Relaxed structures: Fd-3m TiW(100) [bcc (100)] on Pnnm PtO2(110)

2 cells of TiW(100) on 2 of PtO2(110), with [010] along [001]; the film is strained by +0.7% and −0.5% in the plane and −0.1% along its normal. The learned potential PET-MAD placed the film on the substrate, for up to three pairs of terminations. DFT then relaxed up to 6 Å on each side of the interface, with the rest of the substrate held and the rest of the film rigid, and the same atoms of each slab alone.

The interface (56 O, 28 Pt, 16 Ti and 16 W atoms), relaxed in r2SCAN+rVV10:
116
Lattice="6.3087 0 0 0 6.3826 0 0 0 48" pbc="T T F"
O 3.151 3.169 7.041
O 6.306 3.169 7.041
O 1.576 5.237 7.962
O 4.73 5.237 7.962
Pt 3.151 0.066 8.237
Pt 6.306 0.066 8.237
O 1.574 1.287 8.247
O 4.728 1.287 8.247
Pt 1.574 3.268 8.239
Pt 4.728 3.268 8.239
O 3.152 3.429 9.495
O 6.306 3.429 9.495
O 0 6.037 10.233
O 3.154 6.037 10.233
O 1.577 1.908 11.128
O 4.731 1.908 11.128
Pt 3.154 3.126 11.449
Pt 6.308 3.126 11.449
Pt 1.577 6.321 11.45
Pt 4.731 6.321 11.45
O 1.576 4.341 11.757
O 4.73 4.341 11.757
O 0 0.242 12.662
O 3.154 0.242 12.662
O 0 2.8 13.431
O 3.154 2.8 13.431
O 1.577 5.104 14.323
O 4.731 5.104 14.323
Pt 1.577 3.125 14.642
Pt 4.731 3.125 14.642
Pt 0 6.316 14.642
Pt 3.154 6.316 14.642
O 1.577 1.146 14.961
O 4.731 1.146 14.961
O 0 3.45 15.853
O 3.154 3.45 15.853
O 0 6.008 16.622
O 3.154 6.008 16.622
O 1.577 1.929 17.514
O 4.731 1.929 17.514
Pt 0 3.142 17.833
Pt 3.154 3.142 17.833
Pt 1.577 6.333 17.833
Pt 4.731 6.333 17.833
O 1.577 4.354 18.152
O 4.731 4.354 18.152
O 0 0.276 19.044
O 3.154 0.276 19.044
O 0 2.833 19.813
O 3.154 2.833 19.813
O 1.577 5.137 20.705
O 4.731 5.137 20.705
Pt 1.577 3.158 21.024
Pt 4.731 3.158 21.024
Pt 0 6.349 21.024
Pt 3.154 6.349 21.024
O 1.577 1.179 21.343
O 4.731 1.179 21.343
O 0 3.483 22.235
O 3.154 3.483 22.235
O 0 6.041 23.005
O 3.154 6.041 23.005
O 4.706 1.844 23.909
O 1.598 1.855 23.873
Pt 6.301 3.02 24.144
Pt 1.579 6.279 24.239
Pt 4.738 6.259 24.249
Pt 3.149 3.094 24.257
O 1.563 4.289 24.517
O 4.749 4.268 24.582
O 3.17 0.097 25.5
O 0.02 6.212 25.496
O 0.035 2.367 25.968
O 3.044 3.069 26.269
Pt 1.151 3.58 26.948
Pt 4.927 3.349 27.406
O 4.879 5.297 27.676
Pt 3.266 0.116 27.755
Pt 0.154 0.16 27.763
O 1.75 1.364 27.771
O 4.857 1.386 27.879
O 1.696 5.252 27.868
Ti 1.526 2.385 29.328
O 2.939 3.83 29.586
Ti 4.763 4.819 29.571
O 0.361 4.051 29.763
W 5.119 1.757 29.905
W 1.762 5.498 29.916
Ti 3.462 0.503 31.369
W 0.23 0.501 31.57
Ti 0.174 3.633 31.62
W 3.373 3.586 31.589
Ti 1.83 5.294 33.019
Ti 4.968 1.995 33.122
W 1.858 2.084 33.113
W 4.942 5.217 33.108
Ti 0.256 0.461 34.685
W 3.398 0.459 34.686
W 0.241 3.665 34.687
Ti 3.392 3.655 34.669
Ti 1.823 2.063 36.27
W 4.978 2.063 36.27
W 1.824 5.254 36.27
Ti 4.977 5.254 36.27
W 0.245 0.466 37.838
W 3.4 3.658 37.838
Ti 3.396 0.466 37.876
Ti 0.242 3.657 37.876
W 1.823 2.061 39.447
W 4.978 5.253 39.447
Ti 4.975 2.061 39.466
Ti 1.82 5.252 39.466
W 3.4 0.462 40.795
W 0.246 3.653 40.795
Ti 0.244 0.476 41.044
Ti 3.398 3.668 41.044

The strained slab of Fd-3m TiW(100) [bcc (100)] alone (16 Ti and 16 W atoms), relaxed in r2SCAN+rVV10:
32
Lattice="6.3087 0 0 0 6.3826 0 0 0 25.6" pbc="T T F"
Ti 2.358 1.676 7.294
Ti 5.513 4.867 7.294
W 5.513 1.675 7.531
W 2.358 4.867 7.531
W 0.78 0.08 8.844
Ti 3.936 0.08 8.786
Ti 0.781 3.271 8.786
W 3.935 3.271 8.844
W 2.358 1.676 10.412
Ti 5.512 1.676 10.378
Ti 2.358 4.867 10.378
W 5.512 4.867 10.412
Ti 0.781 0.08 12.014
W 3.935 0.08 12.011
W 0.781 3.272 12.011
Ti 3.935 3.271 12.014
Ti 2.357 1.676 13.586
W 5.512 1.676 13.586
W 2.358 4.867 13.586
Ti 5.511 4.867 13.586
W 0.779 0.08 15.153
Ti 3.93 0.079 15.192
Ti 0.776 3.27 15.192
W 3.934 3.271 15.153
W 2.358 1.674 16.763
Ti 5.509 1.674 16.782
Ti 2.354 4.865 16.782
W 5.512 4.866 16.763
W 3.934 0.075 18.111
W 0.78 3.266 18.111
Ti 0.778 0.089 18.359
Ti 3.932 3.281 18.359
